Relaxed structures: Pb(111) on Mo2N(100) (anti-anatase structure)

The metal film is strained to fit the substrate, and the learned potential PET-MAD placed it. DFT then relaxed the substrate's upper half and the film's two nearest planes, with the rest of the film rigid.

The interface (48 Mo, 24 N and 40 Pb atoms), relaxed in r2SCAN+rVV10:
112
Lattice="4.2477 7.9034 0 -8.4955 7.9034 0 0 0 29.2226" pbc="T T F"
N -2.124 2.104 5.5
N -4.247 7.781 5.5
N 0.001 7.781 5.5
N -6.372 10.008 5.5
N -2.124 10.008 5.5
N -4.247 15.684 5.5
Mo 0 1.969 5.732
Mo -2.123 4.14 5.71
Mo 2.125 4.14 5.71
Mo -4.247 5.746 5.711
Mo 0.001 5.746 5.711
Mo -6.37 7.918 5.732
Mo -2.123 7.918 5.732
Mo 2.125 7.918 5.732
Mo -4.248 9.873 5.732
Mo 0 9.873 5.732
Mo -2.123 12.043 5.71
Mo -4.247 13.65 5.711
Mo 0 0.11 7.729
Mo 0 3.841 7.729
N -2.124 3.952 7.729
N 2.124 3.952 7.729
N -4.248 5.928 7.729
N 0 5.927 7.729
Mo -6.372 6.038 7.729
Mo -2.124 6.038 7.729
Mo 2.124 6.038 7.729
Mo -4.248 8.014 7.729
Mo 0 8.014 7.729
Mo -6.372 9.769 7.729
Mo -2.124 9.769 7.729
Mo 2.124 9.769 7.729
Mo -4.248 11.745 7.729
Mo 0 11.745 7.729
N -2.124 11.855 7.729
N -4.248 13.831 7.729
N 0 0.048 9.895
Mo 0.004 2.143 9.895
Mo -2.123 4.039 9.933
Mo 2.121 4.037 9.917
Mo -4.244 5.831 9.929
Mo -0.008 5.819 9.925
Mo -6.367 7.739 9.91
Mo -2.124 7.745 9.889
Mo 2.122 7.741 9.882
N -4.249 7.936 9.899
N -0.003 7.927 9.882
N -6.369 9.835 9.902
N -2.119 9.848 9.884
N 2.129 9.839 9.891
Mo -4.245 10.035 9.894
Mo 0.002 10.031 9.889
Mo -2.114 11.959 9.929
Mo -4.238 13.749 9.924
Mo -0.005 3.881 11.942
Mo -2.111 5.984 11.928
Mo 2.119 6.014 11.905
Mo -4.236 11.772 11.903
Mo -0.001 11.784 11.934
Mo -0.009 0.087 11.956
N -2.132 3.889 11.992
Mo -6.375 6.003 11.951
N -4.24 5.98 11.983
N 0.005 5.97 11.987
Mo -0.005 8.039 11.973
Mo -4.218 8.051 11.989
Mo -2.108 9.749 11.971
Mo 2.103 9.725 11.969
Mo -6.36 9.783 11.983
N -6.363 11.83 11.972
N -2.117 11.82 11.99
N -4.258 13.851 11.994
Pb -0.207 1.873 14.316
Pb -2.101 7.725 14.326
Pb -6.118 7.975 14.339
Pb 0.03 10.029 14.322
Pb -3.967 10.237 14.349
Pb 1.9 7.496 14.368
Pb 1.798 4.284 14.805
Pb -1.439 4.724 14.854
Pb -4.63 5.16 14.855
Pb -3.648 13.408 14.874
Pb -1.126 8.853 17.378
Pb 2.288 8.088 17.519
Pb -4.512 9.678 17.456
Pb -1.985 12.017 17.526
Pb 0.526 2.5 17.573
Pb -2.863 3.33 17.592
Pb -0.184 5.729 17.636
Pb -6.982 7.329 17.633
Pb -3.621 6.539 17.711
Pb -5.34 12.84 17.786
Pb -1.18 2.077 20.502
Pb 1.368 4.448 20.502
Pb -2.03 5.238 20.502
Pb -5.428 6.029 20.502
Pb 0.519 7.609 20.502
Pb -2.879 8.4 20.502
Pb -6.277 9.19 20.502
Pb -0.331 10.771 20.502
Pb -3.729 11.561 20.502
Pb -4.578 14.722 20.502
Pb 0.236 0.76 23.362
Pb -0.614 3.921 23.362
Pb -4.012 4.712 23.362
Pb 1.935 6.292 23.362
Pb -1.463 7.083 23.362
Pb -4.862 7.873 23.362
Pb 1.085 9.454 23.362
Pb -2.313 10.244 23.362
Pb -5.711 11.034 23.362
Pb -3.162 13.405 23.362

The strained film alone (40 Pb atoms), relaxed in r2SCAN+rVV10:
40
Lattice="4.2477 7.9034 0 -8.4955 7.9034 0 0 0 29.2226" pbc="T T F"
Pb 1.749 6.337 14.745
Pb -5.81 11.061 14.729
Pb -3.351 13.415 14.742
Pb 0.118 0.776 14.762
Pb -0.754 3.92 14.786
Pb -4.138 4.754 14.75
Pb -1.579 7.103 14.769
Pb -4.994 7.901 14.78
Pb 0.91 9.475 14.755
Pb -2.434 10.255 14.759
Pb 0.697 2.664 17.491
Pb -2.721 3.437 17.507
Pb -0.15 5.83 17.513
Pb -3.571 6.604 17.511
Pb -6.976 7.394 17.502
Pb 2.39 8.193 17.49
Pb -1.025 8.977 17.526
Pb -4.429 9.759 17.505
Pb -1.877 12.13 17.488
Pb -5.262 12.932 17.512
Pb -1.18 2.077 20.502
Pb 1.368 4.448 20.502
Pb -2.03 5.238 20.502
Pb -5.428 6.029 20.502
Pb 0.519 7.609 20.502
Pb -2.879 8.4 20.502
Pb -6.277 9.19 20.502
Pb -0.331 10.771 20.502
Pb -3.729 11.561 20.502
Pb -4.578 14.722 20.502
Pb 0.236 0.76 23.362
Pb -0.614 3.921 23.362
Pb -4.012 4.712 23.362
Pb 1.935 6.292 23.362
Pb -1.463 7.083 23.362
Pb -4.862 7.873 23.362
Pb 1.085 9.454 23.362
Pb -2.313 10.244 23.362
Pb -5.711 11.034 23.362
Pb -3.162 13.405 23.362

The substrate's slab alone (48 Mo and 24 N atoms), relaxed in r2SCAN+rVV10:
72
Lattice="4.2477 7.9034 0 -8.4955 7.9034 0 0 0 29.2226" pbc="T T F"
N -2.124 2.104 5.5
N -4.247 7.781 5.5
N 0.001 7.781 5.5
N -6.372 10.008 5.5
N -2.124 10.008 5.5
N -4.247 15.684 5.5
Mo 0 1.969 5.732
Mo -2.123 4.14 5.71
Mo 2.125 4.14 5.71
Mo -4.247 5.746 5.711
Mo 0.001 5.746 5.711
Mo -6.37 7.918 5.732
Mo -2.123 7.918 5.732
Mo 2.125 7.918 5.732
Mo -4.248 9.873 5.732
Mo 0 9.873 5.732
Mo -2.123 12.043 5.71
Mo -4.247 13.65 5.711
Mo 0 0.11 7.729
Mo 0 3.841 7.729
N -2.124 3.952 7.729
N 2.124 3.952 7.729
N -4.248 5.928 7.729
N 0 5.927 7.729
Mo -6.372 6.038 7.729
Mo -2.124 6.038 7.729
Mo 2.124 6.038 7.729
Mo -4.248 8.014 7.729
Mo 0 8.014 7.729
Mo -6.372 9.769 7.729
Mo -2.124 9.769 7.729
Mo 2.124 9.769 7.729
Mo -4.248 11.745 7.729
Mo 0 11.745 7.729
N -2.124 11.855 7.729
N -4.248 13.831 7.729
Mo -6.382 7.7 9.849
Mo -2.134 7.7 9.849
Mo 2.114 7.7 9.849
N -0.02 0.021 9.885
Mo 0.011 2.174 9.852
Mo -2.126 4.043 9.921
Mo 2.122 4.044 9.921
Mo -4.246 5.832 9.92
Mo 0.002 5.832 9.92
N -4.268 7.924 9.885
N -0.02 7.924 9.885
N -6.351 9.853 9.882
N -2.103 9.853 9.882
N 2.144 9.853 9.882
Mo -4.237 10.078 9.852
Mo 0.01 10.078 9.852
Mo -2.126 11.947 9.921
Mo -4.246 13.736 9.92
Mo 0.005 0.207 11.887
Mo -4.246 3.963 11.903
Mo 0.001 3.963 11.903
Mo -2.125 5.925 11.902
Mo 2.122 5.925 11.902
Mo -4.243 8.11 11.887
Mo 0.005 8.11 11.887
Mo -6.377 9.69 11.881
Mo -2.13 9.69 11.881
Mo 2.118 9.69 11.881
Mo -4.246 11.867 11.903
Mo -2.125 13.829 11.902
N -2.118 3.825 12.132
N -4.254 6.067 12.125
N -0.006 6.067 12.125
N -6.366 11.728 12.131
N -2.118 11.728 12.131
N -4.254 13.971 12.125

The strained film alone (40 Pb atoms), relaxed in r2SCAN+rVV10:
40
Lattice="4.2477 7.9034 0 -8.4955 7.9034 0 0 0 29.2226" pbc="T T F"
Pb -0.547 0.945 14.33
Pb -1.397 4.107 14.33
Pb -4.795 4.897 14.33
Pb 1.152 6.478 14.33
Pb -2.246 7.268 14.33
Pb -5.644 8.058 14.33
Pb 0.303 9.639 14.33
Pb -3.096 10.429 14.33
Pb -6.494 11.22 14.33
Pb -3.945 13.591 14.33
Pb 0.048 2.859 17.066
Pb -3.35 3.65 17.066
Pb 2.597 5.231 17.066
Pb -0.802 6.021 17.066
Pb -4.2 6.811 17.066
Pb -7.598 7.601 17.066
Pb 1.747 8.392 17.066
Pb -1.651 9.182 17.066
Pb -5.049 9.973 17.066
Pb -2.501 12.343 17.066
Pb -1.741 2.3 20.046
Pb 0.808 4.671 20.046
Pb -2.59 5.461 20.046
Pb -5.988 6.252 20.046
Pb 3.357 7.042 20.046
Pb -0.041 7.832 20.046
Pb -3.44 8.623 20.046
Pb -6.838 9.413 20.046
Pb -0.891 10.993 20.046
Pb -4.289 11.784 20.046
Pb -0.325 0.983 22.906
Pb -1.174 4.144 22.906
Pb -4.572 4.934 22.906
Pb 1.374 6.515 22.906
Pb -2.024 7.305 22.906
Pb -5.422 8.096 22.906
Pb 0.525 9.676 22.906
Pb -2.873 10.467 22.906
Pb -6.271 11.257 22.906
Pb -3.723 13.628 22.906
